Relaxed structures: MgZnSn2P4O16

In MgZnSn2P4O16, every Sn atom was replaced by Si, Zr or Pb. Each began in the structure of MgZnSn2P4O16, and the atoms and the lattice relaxed within its symmetry.

MgZnSi2P4O16 (C2/m), relaxed in PBEsol (GPAW):
{"group": "C2/m", "cell": {"a": 14.551, "b": 5.069, "c": 7.609, "beta": 119.18}, "sites": [["Mg", "2d", 0, 0.5, 0.5], ["O", "4i", 0.029, 0, 0.7796], ["O", "4i", 0.0304, 0.5, 0.2748], ["O", "4i", 0.2305, 0.5, 0.5073], ["O", "4i", 0.2312, 0, 0.0064], ["O", "8j", 0.1441, 0.2533, 0.6784], ["O", "8j", 0.1488, 0.2482, 0.1794], ["P", "4i", 0.1361, 0, 0.7925], ["P", "4i", 0.1372, 0.5, 0.2903], ["Si", "4i", 0.2493, 0.5, 0.7496], ["Zn", "2a", 0, 0, 0]]}

MgZnZr2P4O16 (C2/m), relaxed in PBEsol (GPAW):
{"group": "C2/m", "cell": {"a": 15.2, "b": 5.347, "c": 8.077, "beta": 118.55}, "sites": [["Mg", "2d", 0, 0.5, 0.5], ["O", "4i", 0.0261, 0, 0.7933], ["O", "4i", 0.0302, 0.5, 0.2887], ["O", "4i", 0.2181, 0, 0.9719], ["O", "4i", 0.2204, 0.5, 0.4807], ["O", "8j", 0.1269, 0.2403, 0.6692], ["O", "8j", 0.137, 0.2627, 0.175], ["P", "4i", 0.1218, 0, 0.7777], ["P", "4i", 0.1271, 0.5, 0.2812], ["Zn", "2a", 0, 0, 0], ["Zr", "4i", 0.2487, 0.5, 0.752]]}

MgZnPb2P4O16 (C2/m), relaxed in PBEsol (GPAW):
{"group": "C2/m", "cell": {"a": 15.518, "b": 5.353, "c": 8.029, "beta": 119.85}, "sites": [["Mg", "2d", 0, 0.5, 0.5], ["O", "4i", 0.0316, 0, 0.796], ["O", "4i", 0.0357, 0.5, 0.2976], ["O", "4i", 0.2261, 0, 0.9654], ["O", "4i", 0.2288, 0.5, 0.466], ["O", "8j", 0.1223, 0.2402, 0.6597], ["O", "8j", 0.1263, 0.2612, 0.1587], ["P", "4i", 0.1235, 0, 0.7766], ["P", "4i", 0.1261, 0.5, 0.2756], ["Pb", "4i", 0.249, 0.5, 0.7486], ["Zn", "2a", 0, 0, 0]]}

MgZnPb2P4O16 (C2/m), held on the lattice of MgZnSn2P4O16, relaxed in r2SCAN (VASP):
{"group": "C2/m", "cell": {"a": 15.108, "b": 5.275, "c": 7.914, "beta": 119.41}, "sites": [["Mg", "2d", 0, 0.5, 0.5], ["O", "4i", 0.0279, 0, 0.7877], ["O", "4i", 0.0324, 0.5, 0.2913], ["O", "4i", 0.224, 0, 0.9587], ["O", "4i", 0.2272, 0.5, 0.461], ["O", "8j", 0.1209, 0.2394, 0.6533], ["O", "8j", 0.1254, 0.2627, 0.1539], ["P", "4i", 0.1213, 0, 0.7702], ["P", "4i", 0.1244, 0.5, 0.2711], ["Pb", "4i", 0.2488, 0.5, 0.749], ["Zn", "2a", 0, 0, 0]]}

MgZnPb2P4O16 (C2/m), held on the lattice of MgZnSn2P4O16, relaxed in PBEsol (GPAW):
{"group": "C2/m", "cell": {"a": 15.169, "b": 5.289, "c": 7.941, "beta": 119.44}, "sites": [["Mg", "2d", 0, 0.5, 0.5], ["O", "4i", 0.0273, 0, 0.7874], ["O", "4i", 0.0311, 0.5, 0.2894], ["O", "4i", 0.226, 0, 0.9616], ["O", "4i", 0.2285, 0.5, 0.462], ["O", "8j", 0.1216, 0.2409, 0.6531], ["O", "8j", 0.1252, 0.2606, 0.1521], ["P", "4i", 0.1223, 0, 0.7722], ["P", "4i", 0.1246, 0.5, 0.2713], ["Pb", "4i", 0.2491, 0.5, 0.7486], ["Zn", "2a", 0, 0, 0]]}
